Relaxed structures from a DFT study of a Si dangling bond (backed by two N and one O) near the interface of Si4O5N2 on Si(001)

They can include metastable forms and reference structures, such as a clean host or a free molecule. Learned potentials proposed many of the starting structures, and made any amorphous part.

A reaction's end (FH6N22O54Si154, net moment 1 μB), relaxed in r2SCAN:
237
Lattice="11.5491 0 0 0 11.5491 0 -0.5436 -0.5228 28.8671" pbc="T T T"
O 10.903 7.303 0.154
O 3.296 11.336 0.32
O 0.387 11.361 0.291
Si 10.292 11.429 0.488
Si 2.184 3.567 0.644
Si 9.288 3.852 0.558
O 5.138 6.034 0.584
Si 4.56 7.545 0.649
Si 4.938 11.264 0.621
Si 5.184 3.292 0.816
Si 9.46 7.457 0.996
Si 2.26 7.596 1.006
Si 1.836 11.361 1.113
Si 9.551 1.799 1.8
O 5.541 8.079 1.837
Si 9.543 9.59 1.95
Si 5.461 5.244 2.028
Si 1.781 5.534 2.012
Si 5.476 1.468 2.128
Si 1.827 1.837 2.223
Si 9.369 5.524 2.218
Si 5.524 9.672 2.28
Si 1.807 9.431 2.369
Si 7.574 1.73 3.254
Si 11.342 1.868 3.401
Si 7.38 5.612 3.406
Si 11.393 5.567 3.418
Si 7.607 9.661 3.38
Si 3.638 5.569 3.495
Si 11.328 9.464 3.503
Si 3.686 1.734 3.621
Si 3.678 9.575 3.73
Si 7.486 3.658 4.724
Si 7.488 7.618 4.694
Si 7.572 -0.057 4.808
Si 11.367 3.712 4.849
Si 11.344 7.507 4.801
Si 11.352 11.457 4.772
Si 3.688 3.696 4.905
Si 3.687 7.522 4.863
Si 3.63 -0.092 5.041
Si 9.396 7.541 6.126
Si 1.656 -0.105 6.242
Si 9.466 -0.097 6.182
Si 1.735 3.692 6.226
Si 5.633 3.681 6.205
Si 9.403 3.709 6.153
Si 1.724 7.543 6.175
Si 5.63 7.564 6.173
Si 5.647 11.435 6.21
Si 5.638 5.635 7.541
Si 9.408 5.638 7.53
Si 1.698 9.484 7.523
Si 5.607 9.49 7.54
Si 9.434 9.487 7.498
Si 1.714 1.79 7.6
Si 5.615 1.776 7.582
Si 9.444 1.802 7.56
Si 1.734 5.638 7.566
Si 3.669 1.763 8.909
Si 7.526 1.769 8.932
Si 11.355 1.789 8.945
Si 3.687 5.643 8.904
Si 7.523 5.64 8.938
Si 11.344 5.641 8.914
Si 3.638 9.506 8.859
Si 7.528 9.499 8.898
Si 11.347 9.495 8.891
Si 3.674 3.687 10.249
Si 3.65 7.607 10.242
Si -0.183 -0.151 10.298
Si 3.649 -0.158 10.271
Si 7.514 -0.15 10.308
Si -0.183 3.705 10.281
Si 7.512 3.692 10.265
Si -0.183 7.597 10.26
Si 7.522 7.593 10.269
Si 1.761 3.669 11.625
Si 5.587 3.695 11.617
Si 9.43 3.652 11.603
Si 1.738 7.571 11.643
Si 9.454 7.618 11.616
Si 5.573 7.671 11.598
Si 1.754 -0.16 11.675
Si 5.555 -0.148 11.65
Si 9.448 -0.144 11.668
Si 9.478 5.622 12.824
Si 5.526 5.706 12.834
Si 1.736 1.766 13.049
Si 5.553 1.769 13.007
Si 9.435 1.77 13.044
Si 1.746 5.599 12.952
Si 1.793 9.474 13.068
Si 5.605 9.535 13.098
Si 9.442 9.507 13.061
Si 7.512 5.779 14.017
Si -0.223 5.45 14.24
Si 3.684 5.684 14.299
Si -0.194 1.718 14.432
Si 7.472 1.735 14.37
Si 3.663 1.822 14.427
Si -0.162 9.431 14.389
Si 3.702 9.473 14.516
Si 7.549 9.641 14.498
Si 7.322 3.869 15.273
Si -0.135 7.376 15.52
Si 7.528 7.557 15.554
Si 3.6 3.818 15.738
Si -0.196 -0.227 15.803
Si 3.723 -0.089 15.81
Si -0.272 3.623 15.826
Si 3.72 7.488 15.862
Si 7.61 -0.003 16.048
Si 9.06 3.869 16.738
Si 5.614 4.452 16.785
Si 9.473 7.095 16.762
Si 5.778 6.805 16.9
Si 1.672 6.891 16.924
Si 1.735 0.184 17.02
H 1.718 1.683 17.033
Si 1.693 4.383 17.06
Si 5.569 -0.03 17.305
N 9.281 5.439 17.401
Si 9.667 -0.029 17.471
O 8.295 2.77 17.769
O 1.35 7.854 18.226
O 5.353 10.122 18.204
O 6.037 3.967 18.334
N 5.639 1.357 18.423
O 6.34 6.99 18.439
N 9.746 7.646 18.407
O 10.233 1.126 18.526
O 1.971 3.72 18.545
O 9.446 10.247 18.459
Si 6.893 2.609 18.598
Si 9.698 6.014 18.935
Si 1.831 -0.044 19.357
Si 9.369 8.95 19.42
O 11.127 5.456 19.451
O 3.4 8.68 19.546
Si 4.413 9.951 19.545
N 3.547 -0.091 19.607
Si 1.794 8.384 19.682
Si 4.529 1.331 19.788
Si 7.167 7.067 19.814
N 1.035 1.498 19.947
Si 10.857 1.334 20.031
Si 1.913 3.049 20.026
N 7.78 8.664 20.018
O 7.399 2.321 20.1
N 8.475 5.929 20.111
N 1.171 10 20.051
N 3.475 2.536 20.566
O 1.344 7.113 20.676
O 7.548 -0.302 20.804
Si 0.435 5.712 20.815
O 10.354 9.039 20.758
O 5.392 9.722 20.809
O 10.591 0.006 20.907
O 10.136 2.516 20.884
F 6.046 6.786 20.893
O 1.313 4.304 20.969
Si 6.993 9.748 21.073
Si 7.041 1.189 21.229
Si -0.116 10.205 21.179
N 5.36 1.165 21.339
Si 8.999 5.66 21.727
N 10.735 5.88 22.022
H 2.897 0.538 22.082
Si 3.876 1.628 22.073
H 5.541 4.162 22.22
O 8.611 4.168 22.214
Si 9.243 2.685 22.254
O 7.992 1.659 22.448
O 8.102 6.717 22.558
O 7.296 9.279 22.605
O 0.525 10.382 22.668
Si 7.211 7.823 23.319
O 5.629 7.441 23.392
O 3.941 2.059 23.646
O 10.169 2.465 23.55
H 1.241 4.74 23.731
Si 10.945 6.176 23.713
O 10.789 7.762 24.06
Si 0.997 10.904 24.159
H 7.038 4.416 24.317
N 0.847 5.477 24.302
O 3.213 8.11 24.341
O 2.506 -0.056 24.364
O 9.634 5.549 24.456
O 0.046 0.573 24.618
Si 4.691 7.528 24.699
Si 3.571 1.051 24.913
Si 10.477 1.687 24.93
N 7.826 7.765 24.921
N 0.864 9.501 25.125
N 7.09 4.971 25.161
Si 8.37 6.1 25.314
Si 10.89 8.77 25.334
O 4.904 0.282 25.418
O 4.577 6.043 25.385
O 9.777 9.934 25.419
Si 2.182 8.519 25.546
O 9.196 0.941 25.586
N 5.365 8.636 25.829
O 10.991 2.803 25.967
Si 1.336 5.563 25.958
Si 7.047 8.845 26.035
N 7.261 10.568 26.02
O 3.018 1.963 26.129
Si 5.717 5.161 26.165
O 1.794 7.092 26.214
Si 8.889 11.035 26.23
O 2.462 4.481 26.387
Si 5.922 -0.066 26.651
O 10.862 7.928 26.71
O 2.943 9.396 26.66
N 5.084 3.685 26.788
N 8.855 6.164 26.94
Si 3.39 3.3 27.007
N -0.009 5.27 27.001
Si 4.439 9.12 27.176
O 6.482 1.313 27.295
Si -0.407 3.63 27.34
O 6.28 6.047 27.417
Si 10.444 6.523 27.417
O 7.445 8.395 27.553
O 9.22 11.032 27.823
Si 6.068 2.767 27.92
Si 7.613 6.808 27.945
N 5.089 10.557 27.881
O 0.711 2.843 28.19
O 4.363 7.906 28.223
O 9.878 3.606 28.312
O 7.419 3.463 28.471
H 1.197 7.32 28.519
N 3.179 2.998 28.722

A reaction's end (FH6N22O54Si154, net moment 1 μB), relaxed in r2SCAN:
237
Lattice="11.5491 0 0 0 11.5491 0 -0.5436 -0.5228 28.8671" pbc="T T T"
O 10.889 7.292 0.143
O 3.293 11.326 0.301
O 0.387 11.352 0.275
Si 10.293 11.42 0.488
Si 9.281 3.844 0.563
O 5.146 6.024 0.578
Si 4.564 7.534 0.637
Si 4.934 11.253 0.615
Si 2.187 3.562 0.652
Si 5.187 3.287 0.818
Si 9.447 7.448 0.99
Si 2.264 7.588 1.001
Si 1.835 11.354 1.103
Si 9.547 1.788 1.798
O 5.547 8.077 1.817
Si 9.537 9.582 1.945
Si 5.462 5.238 2.028
Si 1.779 5.529 2.013
Si 5.474 1.457 2.121
Si 1.825 1.827 2.22
Si 9.359 5.518 2.218
Si 5.522 9.665 2.274
Si 1.806 9.425 2.362
Si 7.571 1.722 3.25
Si 11.34 1.859 3.398
Si 7.375 5.608 3.411
Si 11.387 5.562 3.415
Si 7.604 9.656 3.378
Si 3.636 5.562 3.494
Si 11.325 9.455 3.497
Si 3.685 1.726 3.618
Si 3.676 9.568 3.724
Si 7.48 3.65 4.726
Si 7.486 7.614 4.697
Si 7.57 -0.063 4.809
Si 11.361 3.705 4.846
Si 11.34 7.501 4.801
Si 11.348 11.448 4.77
Si 3.684 3.688 4.904
Si 3.684 7.516 4.863
Si 3.629 11.449 5.039
Si 9.394 7.536 6.128
Si 1.653 -0.114 6.24
Si 9.464 -0.103 6.184
Si 1.729 3.686 6.224
Si 5.628 3.676 6.208
Si 9.399 3.704 6.153
Si 1.72 7.537 6.175
Si 5.626 7.561 6.173
Si 5.644 11.431 6.213
Si 5.633 5.632 7.539
Si 9.407 5.633 7.529
Si 1.694 9.477 7.525
Si 5.603 9.486 7.541
Si 9.431 9.482 7.5
Si 1.706 1.782 7.598
Si 5.608 1.772 7.587
Si 9.439 1.797 7.561
Si 1.729 5.632 7.564
Si 3.657 1.757 8.913
Si 7.522 1.766 8.937
Si 3.684 5.641 8.903
Si 7.519 5.638 8.937
Si 11.342 5.638 8.916
Si 3.634 9.499 8.861
Si 7.524 9.496 8.9
Si 11.344 9.491 8.897
Si 11.35 1.785 8.951
Si 3.664 3.686 10.248
Si 3.645 7.6 10.247
Si -0.189 -0.154 10.307
Si 3.644 -0.166 10.276
Si 7.509 -0.156 10.313
Si -0.184 3.705 10.287
Si 7.506 3.692 10.268
Si -0.186 7.593 10.266
Si 7.517 7.59 10.271
Si 1.758 3.684 11.632
Si 5.576 3.687 11.611
Si 9.426 3.656 11.606
Si 1.736 7.572 11.646
Si 9.449 7.617 11.617
Si 5.568 7.666 11.597
Si 1.751 -0.165 11.681
Si 5.549 -0.158 11.654
Si 9.44 -0.147 11.677
Si 9.466 5.627 12.834
Si 5.495 5.695 12.824
Si 1.757 1.773 13.037
Si 5.553 1.763 13.005
Si 9.433 1.773 13.045
Si 1.73 5.614 12.974
Si 1.79 9.467 13.077
Si 5.598 9.527 13.105
Si 9.434 9.501 13.072
Si 7.476 5.749 14.003
Si -0.244 5.477 14.272
Si 3.676 5.695 14.324
Si -0.173 1.737 14.401
Si 7.472 1.726 14.376
Si 3.674 1.831 14.434
Si -0.169 9.438 14.403
Si 3.698 9.474 14.531
Si 7.542 9.625 14.515
Si 7.299 3.861 15.285
Si 7.443 7.518 15.536
Si -0.164 7.403 15.579
Si -0.162 -0.191 15.772
Si 3.746 -0.082 15.813
Si -0.253 3.619 15.813
Si 3.607 3.821 15.754
Si 3.692 7.5 15.897
Si 7.636 -0.02 16.054
Si 9.075 3.806 16.698
Si 9.382 7.033 16.697
Si 5.613 4.456 16.819
Si 1.758 0.199 17.018
Si 5.738 6.803 16.963
Si 1.648 6.892 16.96
H 1.737 1.696 17.067
Si 1.693 4.393 17.055
Si 5.597 -0.026 17.301
Si 9.729 0.002 17.43
N 9.315 5.381 17.385
O 8.312 2.749 17.774
O 5.394 10.127 18.216
O 1.294 7.854 18.277
N 5.666 1.353 18.437
O 6.052 3.959 18.361
O 9.668 10.208 18.387
O 10.245 1.13 18.545
O 6.344 7.034 18.543
N 9.339 7.575 18.456
Si 6.915 2.608 18.609
O 1.961 3.728 18.552
Si 9.748 5.895 18.916
Si 1.862 -0.036 19.35
O -0.32 5.569 19.411
Si 7.701 7.231 19.36
Si 9.446 9.043 19.446
O 3.428 8.677 19.513
Si 4.439 9.951 19.537
N 3.576 -0.086 19.616
Si 1.827 8.392 19.702
Si 4.557 1.33 19.788
Si 10.875 1.325 20.042
N 1.055 1.497 19.968
Si 1.908 3.058 20.025
N 7.858 8.77 20.049
O 7.424 2.33 20.114
N 8.518 5.862 20.093
N 1.235 10.014 20.076
N 3.497 2.571 20.568
O 1.401 7.134 20.729
O 10.466 9.002 20.728
O 7.545 -0.278 20.828
Si 0.472 5.749 20.839
O 5.404 9.697 20.812
O 10.607 -0.024 20.896
O 10.154 2.501 20.903
H 4.539 3.998 20.95
O 1.311 4.316 20.973
Si 6.991 9.779 21.11
Si 7.051 1.218 21.249
Si -0.048 10.214 21.192
N 5.368 1.187 21.349
F 5.106 4.63 21.374
Si 8.983 5.652 21.728
N 10.731 5.897 22.004
H 2.888 0.551 22.066
Si 3.882 1.624 22.088
O 8.628 4.162 22.224
Si 9.26 2.683 22.274
O 8.003 1.666 22.472
O 8.018 6.723 22.455
O 7.3 9.292 22.624
O 0.551 10.392 22.684
O 5.604 7.449 23.331
Si 7.191 7.816 23.302
O 10.193 2.458 23.561
O 3.941 2.056 23.652
Si 10.942 6.179 23.702
H 1.166 4.67 23.755
O 10.798 7.763 24.051
Si 1.008 10.905 24.186
H 7.015 4.421 24.279
N 0.834 5.462 24.292
O 3.203 8.101 24.319
O 2.517 -0.059 24.364
O 9.602 5.561 24.397
O 0.055 0.57 24.639
Si 4.683 7.517 24.665
Si 3.578 1.048 24.925
Si 10.48 1.679 24.948
N 7.813 7.743 24.891
N 7.084 4.95 25.138
N 0.866 9.496 25.132
O 4.581 6.031 25.346
Si 8.355 6.082 25.301
Si 10.891 8.765 25.335
O 4.912 0.277 25.412
O 9.773 9.924 25.408
Si 2.183 8.506 25.537
O 9.194 0.927 25.58
N 5.361 8.622 25.798
O 10.982 2.799 25.98
Si 1.329 5.549 25.952
Si 7.042 8.833 26.013
N 7.26 10.555 26.005
O 3.013 1.953 26.135
Si 5.71 5.144 26.143
O 1.788 7.078 26.193
Si 8.885 11.021 26.23
O 2.459 4.469 26.372
O 2.949 9.38 26.646
Si 5.924 -0.078 26.651
O 10.857 7.915 26.701
N 5.08 3.675 26.777
N 8.853 6.149 26.918
Si 3.387 3.295 27.012
N -0.012 5.261 26.996
Si 4.446 9.1 27.161
O 6.481 1.303 27.29
Si -0.407 3.624 27.355
O 6.278 6.036 27.386
Si 10.438 6.511 27.411
O 7.447 8.377 27.523
O 9.217 11.016 27.817
Si 6.067 2.759 27.918
Si 7.61 6.791 27.93
N 5.091 10.537 27.869
O 0.719 2.838 28.189
O 4.368 7.879 28.197
O 9.881 3.609 28.327
O 7.425 3.454 28.452
H 1.194 7.307 28.514
N 3.18 2.997 28.723

A reaction's end (FH6N22O54Si154, net moment 1 μB), relaxed in r2SCAN:
237
Lattice="11.5491 0 0 0 11.5491 0 -0.5436 -0.5228 28.8671" pbc="T T T"
O 10.916 7.292 0.163
O 0.396 11.348 0.294
O 3.305 11.323 0.322
Si 10.301 11.415 0.492
Si 2.197 3.552 0.647
Si 9.299 3.839 0.564
O 5.144 6.02 0.587
Si 4.947 11.251 0.622
Si 4.57 7.532 0.651
Si 5.195 3.276 0.82
Si 9.472 7.445 1.002
Si 2.27 7.584 1.008
Si 1.846 11.348 1.115
Si 9.56 1.785 1.804
O 5.551 8.066 1.839
Si 5.469 5.23 2.03
Si 1.791 5.521 2.014
Si 9.551 9.577 1.954
Si 5.484 1.453 2.133
Si 1.835 1.823 2.226
Si 9.377 5.511 2.223
Si 5.533 9.659 2.281
Si 1.816 9.418 2.371
Si 7.583 1.717 3.257
Si 11.35 1.855 3.404
Si 7.387 5.6 3.409
Si 11.402 5.554 3.42
Si 7.615 9.649 3.383
Si 3.646 5.555 3.498
Si 11.336 9.452 3.506
Si 3.694 1.72 3.625
Si 3.686 9.562 3.731
Si 7.492 3.646 4.727
Si 7.495 7.606 4.697
Si 7.579 -0.07 4.812
Si 11.352 7.494 4.803
Si 11.359 11.444 4.775
Si 3.694 3.683 4.908
Si 11.374 3.699 4.852
Si 3.695 7.508 4.864
Si 3.636 11.443 5.045
Si 9.404 7.528 6.129
Si 9.474 -0.11 6.186
Si 1.741 3.679 6.228
Si 5.639 3.669 6.207
Si 9.41 3.698 6.154
Si 1.732 7.529 6.176
Si 5.636 7.552 6.176
Si 1.661 11.431 6.245
Si 5.653 11.423 6.213
Si 5.643 5.623 7.544
Si 9.414 5.626 7.533
Si 1.703 9.469 7.525
Si 5.611 9.478 7.542
Si 9.442 9.475 7.503
Si 1.718 1.777 7.602
Si 5.619 1.764 7.585
Si 9.449 1.791 7.561
Si 1.74 5.625 7.569
Si 3.672 1.751 8.911
Si 7.53 1.757 8.933
Si 11.36 1.778 8.948
Si 3.692 5.63 8.907
Si 7.528 5.627 8.94
Si 11.35 5.629 8.917
Si 3.641 9.494 8.86
Si 7.532 9.486 8.898
Si 11.355 9.48 8.898
Si 3.65 7.596 10.242
Si -0.173 -0.161 10.3
Si 3.653 -0.169 10.273
Si 7.52 -0.163 10.306
Si -0.176 3.693 10.285
Si 3.676 3.674 10.251
Si 7.515 3.679 10.266
Si -0.18 7.581 10.268
Si 7.522 7.58 10.27
Si 5.561 -0.163 11.647
Si 9.433 3.637 11.602
Si 1.767 3.662 11.634
Si 5.589 3.681 11.618
Si 1.741 7.558 11.649
Si 9.45 7.602 11.621
Si 5.571 7.66 11.596
Si 1.761 -0.163 11.683
Si 9.454 -0.163 11.663
Si 9.469 5.601 12.83
Si 5.504 5.693 12.829
Si 5.563 1.753 13.004
Si 9.45 1.752 13.034
Si 1.749 5.588 12.964
Si 1.751 1.763 13.065
Si 1.793 9.467 13.067
Si 5.608 9.523 13.096
Si 9.445 9.494 13.062
Si 7.483 5.771 14.011
Si -0.229 5.442 14.24
Si 3.686 5.668 14.321
Si -0.191 1.705 14.435
Si 7.483 1.714 14.363
Si 3.69 1.805 14.444
Si -0.159 9.421 14.392
Si 3.703 9.463 14.507
Si 7.551 9.631 14.497
Si 7.347 3.851 15.229
Si -0.127 7.367 15.524
Si 7.546 7.541 15.542
Si -0.187 -0.239 15.809
Si 3.735 -0.111 15.816
Si 11.247 3.615 15.813
Si 3.61 3.8 15.754
Si 3.728 7.492 15.864
Si 7.625 -0.014 16.051
Si 9.035 3.871 16.733
Si 9.484 7.088 16.764
Si 5.81 6.839 16.911
Si 1.681 6.873 16.924
Si 1.746 0.166 17.025
H 1.732 1.664 17.029
Si 1.657 4.355 17.039
Si 5.583 -0.036 17.304
Si 5.058 4.695 17.41
N 9.288 5.433 17.404
Si 9.68 -0.039 17.48
O 8.305 2.753 17.756
O 1.368 7.833 18.23
O 5.385 10.122 18.216
N 5.642 1.366 18.405
H 4.029 5.24 18.362
O 6.423 7.09 18.425
N 9.75 7.642 18.408
O 10.245 1.117 18.534
O 1.897 3.667 18.521
O 6.102 3.972 18.47
O 9.458 10.241 18.472
Si 6.92 2.588 18.602
Si 9.711 6.009 18.936
Si 1.85 -0.059 19.363
Si 9.393 8.943 19.434
O 11.142 5.457 19.452
O 3.425 8.67 19.543
N 3.569 -0.1 19.606
Si 4.438 9.943 19.551
Si 1.819 8.368 19.683
Si 4.542 1.331 19.778
Si 7.202 7.079 19.827
Si 10.868 1.312 20.041
N 1.045 1.469 19.962
Si 1.907 3.03 20.016
O 7.463 2.252 20.08
N 8.495 5.925 20.116
N 7.82 8.664 20.066
N 1.198 9.984 20.056
N 3.479 2.531 20.549
O 1.368 7.1 20.681
O 7.568 -0.319 20.848
Si 0.452 5.703 20.815
O 10.394 9.012 20.76
O 5.411 9.713 20.82
O 10.601 -0.021 20.909
O 10.156 2.495 20.9
F 6.058 6.77 20.873
O 1.325 4.291 20.961
Si 7.009 9.736 21.107
Si 7.061 1.175 21.238
Si -0.09 10.188 21.182
N 5.377 1.183 21.326
Si 9.017 5.651 21.731
N 10.754 5.869 22.026
H 2.911 0.53 22.076
Si 3.885 1.624 22.061
O 8.626 4.159 22.212
Si 9.256 2.676 22.262
O 7.995 1.663 22.464
O 8.116 6.706 22.561
O 7.293 9.265 22.64
O 0.549 10.37 22.672
Si 7.221 7.801 23.333
O 5.64 7.408 23.399
O 3.956 2.051 23.636
O 10.18 2.457 23.56
H 1.256 4.724 23.739
Si 10.961 6.161 23.718
O 10.804 7.747 24.069
Si 1.012 10.893 24.163
H 7.064 4.386 24.336
N 0.861 5.461 24.309
O 3.226 8.092 24.345
O 2.521 -0.064 24.362
O 9.648 5.534 24.461
O 0.058 0.56 24.622
Si 4.702 7.508 24.705
Si 3.588 1.044 24.905
Si 10.489 1.674 24.937
N 7.838 7.743 24.932
N 0.878 9.49 25.13
N 7.106 4.953 25.172
Si 8.386 6.082 25.323
Si 10.905 8.757 25.341
O 4.92 0.275 25.416
O 4.589 6.027 25.397
O 9.789 9.919 25.424
Si 2.194 8.505 25.549
O 9.208 0.926 25.591
N 5.377 8.62 25.831
O 11.001 2.789 25.975
Si 1.349 5.55 25.965
Si 7.059 8.829 26.041
N 7.273 10.552 26.023
O 3.032 1.955 26.123
Si 5.732 5.145 26.174
O 1.805 7.079 26.219
Si 8.9 11.02 26.234
O 2.475 4.47 26.395
Si 5.934 -0.08 26.65
O 10.875 7.917 26.718
O 2.956 9.383 26.661
N 5.098 3.67 26.794
N 8.87 6.149 26.949
Si 3.403 3.286 27.009
N 0.005 5.257 27.008
Si 4.451 9.106 27.177
O 6.496 1.298 27.298
Si -0.395 3.617 27.346
O 6.294 6.032 27.425
Si 10.459 6.512 27.425
O 7.456 8.381 27.559
O 9.229 11.017 27.827
Si 6.081 2.75 27.925
N 5.099 10.545 27.88
Si 7.627 6.794 27.951
O 0.723 2.828 28.194
O 4.374 7.893 28.226
O 9.891 3.595 28.321
O 7.432 3.447 28.474
H 1.209 7.308 28.52
N 3.191 2.98 28.724

A reaction's end (FH6N22O54Si154, net moment 1 μB), relaxed in r2SCAN:
237
Lattice="11.5491 0 0 0 11.5491 0 -0.5436 -0.5228 28.8671" pbc="T T T"
O 10.912 7.289 0.165
O 0.399 11.339 0.28
O 3.302 11.311 0.3
Si 10.306 11.409 0.501
Si 9.298 3.832 0.572
O 5.158 6.014 0.579
Si 4.574 7.523 0.638
Si 4.943 11.244 0.62
Si 2.2 3.549 0.656
Si 5.2 3.277 0.83
Si 9.469 7.438 1.014
Si 2.275 7.576 1.008
Si 1.847 11.341 1.107
Si 9.558 1.776 1.807
O 5.568 8.071 1.805
Si 5.474 5.232 2.033
Si 1.79 5.515 2.017
Si 9.548 9.574 1.959
Si 5.484 1.446 2.128
Si 1.836 1.815 2.223
Si 9.373 5.503 2.231
Si 5.536 9.655 2.277
Si 1.817 9.414 2.368
Si 7.581 1.711 3.257
Si 11.352 1.847 3.404
Si 11.4 5.549 3.424
Si 7.385 5.597 3.418
Si 7.613 9.645 3.387
Si 3.647 5.55 3.498
Si 11.338 9.444 3.508
Si 3.694 1.714 3.623
Si 3.688 9.553 3.727
Si 7.486 3.639 4.733
Si 7.494 7.603 4.705
Si 7.579 -0.074 4.817
Si 11.349 7.489 4.81
Si 11.359 11.436 4.779
Si 3.693 3.676 4.909
Si 11.372 3.692 4.854
Si 3.692 7.503 4.869
Si 3.639 11.435 5.042
Si 9.402 7.524 6.136
Si 1.739 3.674 6.23
Si 5.635 3.665 6.215
Si 9.406 3.691 6.158
Si 1.729 7.525 6.182
Si 5.633 7.548 6.181
Si 1.664 11.422 6.245
Si 5.651 11.419 6.22
Si 9.473 11.433 6.191
Si 5.637 5.619 7.547
Si 9.412 5.62 7.536
Si 1.702 9.464 7.531
Si 5.608 9.474 7.548
Si 9.437 9.47 7.506
Si 1.715 1.77 7.602
Si 5.612 1.76 7.594
Si 9.445 1.785 7.566
Si 1.736 5.619 7.571
Si 3.661 1.744 8.921
Si 7.527 1.753 8.941
Si 3.687 5.627 8.912
Si 7.524 5.624 8.944
Si 11.347 5.624 8.923
Si 3.639 9.486 8.87
Si 7.529 9.484 8.906
Si 11.35 9.479 8.901
Si 11.357 1.772 8.952
Si -0.186 -0.166 10.31
Si 3.644 -0.179 10.284
Si 7.511 -0.168 10.318
Si -0.179 3.689 10.29
Si 3.664 3.672 10.257
Si 7.509 3.678 10.274
Si -0.183 7.58 10.27
Si 3.645 7.587 10.255
Si 7.52 7.576 10.277
Si 9.431 3.638 11.608
Si 1.757 3.668 11.642
Si 5.577 3.67 11.616
Si 9.452 7.605 11.622
Si 5.57 7.652 11.603
Si 1.749 -0.178 11.688
Si 5.55 -0.17 11.659
Si 9.445 -0.159 11.679
Si 1.735 7.559 11.655
Si 9.473 5.61 12.831
Si 5.496 5.679 12.827
Si 5.551 1.748 13.013
Si 1.752 1.756 13.049
Si 1.725 5.6 12.981
Si 9.433 1.757 13.05
Si 1.783 9.455 13.085
Si 5.596 9.515 13.108
Si 9.436 9.491 13.073
Si 7.484 5.727 13.994
Si -0.249 5.466 14.284
Si 3.672 5.677 14.324
Si -0.179 1.721 14.415
Si 7.471 1.709 14.382
Si 3.671 1.812 14.444
Si -0.175 9.421 14.415
Si 3.694 9.463 14.533
Si 7.543 9.618 14.511
Si 7.301 3.845 15.286
Si 7.453 7.505 15.51
Si -0.184 7.388 15.6
Si -0.174 -0.209 15.787
Si 3.74 -0.1 15.828
Si -0.263 3.606 15.824
Si 3.599 3.806 15.758
Si 3.683 7.486 15.889
Si 7.623 -0.034 16.064
Si 9.064 3.795 16.715
Si 9.358 7.022 16.727
Si 5.608 4.444 16.812
Si 5.741 6.792 16.915
Si 1.748 0.184 17.027
Si 1.643 6.878 16.963
H 1.728 1.682 17.068
Si 1.686 4.377 17.064
Si 5.588 -0.038 17.323
Si 9.709 -0.021 17.443
N 9.29 5.368 17.408
O 8.297 2.732 17.783
O 1.305 7.84 18.282
O 5.396 10.121 18.251
N 5.65 1.35 18.447
O 6.05 3.963 18.359
O 9.631 10.19 18.403
O 6.366 7.039 18.461
N 9.306 7.56 18.481
O 10.221 1.111 18.553
Si 6.897 2.603 18.616
O 1.95 3.713 18.558
Si 9.71 5.895 18.94
Si 1.849 -0.044 19.36
O -0.353 5.563 19.429
Si 7.615 7.204 19.432
O 3.423 8.669 19.549
Si 9.41 9.019 19.459
N 3.563 -0.095 19.625
Si 4.429 9.949 19.565
Si 1.82 8.383 19.71
Si 4.534 1.334 19.801
Si 10.857 1.314 20.047
N 1.033 1.487 19.971
Si 1.907 3.043 20.033
O 7.4 2.338 20.127
N 8.49 5.848 20.13
N 7.828 8.756 20.082
N 1.215 10.002 20.078
N 3.469 2.535 20.577
O 1.393 7.122 20.736
O 10.44 8.995 20.741
O 7.539 -0.279 20.843
Si 0.466 5.734 20.84
O 10.589 -0.031 20.909
O 10.133 2.493 20.907
F 5.733 6.699 20.913
O 5.386 9.71 20.856
O 1.301 4.304 20.976
Si 6.977 9.783 21.131
Si -0.067 10.204 21.194
Si 7.031 1.217 21.257
N 5.354 1.177 21.361
Si 8.998 5.641 21.749
H 5.513 6.914 21.822
N 10.739 5.877 22.022
H 2.883 0.536 22.094
Si 3.861 1.627 22.083
Si 9.25 2.672 22.283
O 8.622 4.158 22.258
O 7.983 1.668 22.483
O 8.087 6.736 22.515
O 7.301 9.304 22.656
O 0.544 10.386 22.686
O 5.654 7.418 23.336
Si 7.268 7.838 23.342
O 10.189 2.439 23.565
O 3.936 2.059 23.654
Si 10.958 6.162 23.718
H 1.167 4.644 23.77
O 10.805 7.746 24.068
Si 1.017 10.898 24.182
N 0.855 5.45 24.299
O 3.236 8.08 24.313
O 2.526 -0.069 24.372
H 7.111 4.33 24.355
O 9.631 5.54 24.436
O 0.066 0.561 24.649
Si 4.708 7.502 24.688
Si 3.588 1.044 24.923
N 7.838 7.738 24.934
Si 10.49 1.671 24.955
N 0.883 9.48 25.122
N 7.113 4.941 25.159
O 4.615 6.011 25.341
Si 8.386 6.067 25.333
Si 10.91 8.754 25.347
O 4.926 0.274 25.411
O 9.791 9.913 25.423
Si 2.202 8.495 25.525
O 9.207 0.919 25.595
N 5.384 8.609 25.804
O 10.991 2.799 25.98
Si 1.349 5.538 25.96
Si 7.061 8.829 26.049
N 7.274 10.547 26.019
O 3.03 1.944 26.141
Si 5.737 5.126 26.161
O 1.812 7.069 26.186
Si 8.902 11.013 26.244
O 2.483 4.464 26.379
O 2.969 9.377 26.625
Si 5.933 -0.083 26.654
O 10.884 7.909 26.717
N 5.099 3.662 26.787
N 8.876 6.148 26.948
Si 3.403 3.283 27.021
N 0.009 5.255 27.008
Si 4.455 9.093 27.165
O 6.493 1.293 27.298
Si -0.39 3.616 27.361
O 6.298 6.035 27.393
Si 10.466 6.508 27.434
O 7.453 8.371 27.558
O 9.228 11.004 27.83
Si 6.083 2.747 27.933
N 5.101 10.527 27.869
Si 7.627 6.783 27.958
O 0.74 2.826 28.185
O 4.365 7.864 28.188
O 9.902 3.6 28.338
O 7.445 3.444 28.454
H 1.214 7.298 28.518
N 3.196 2.986 28.729
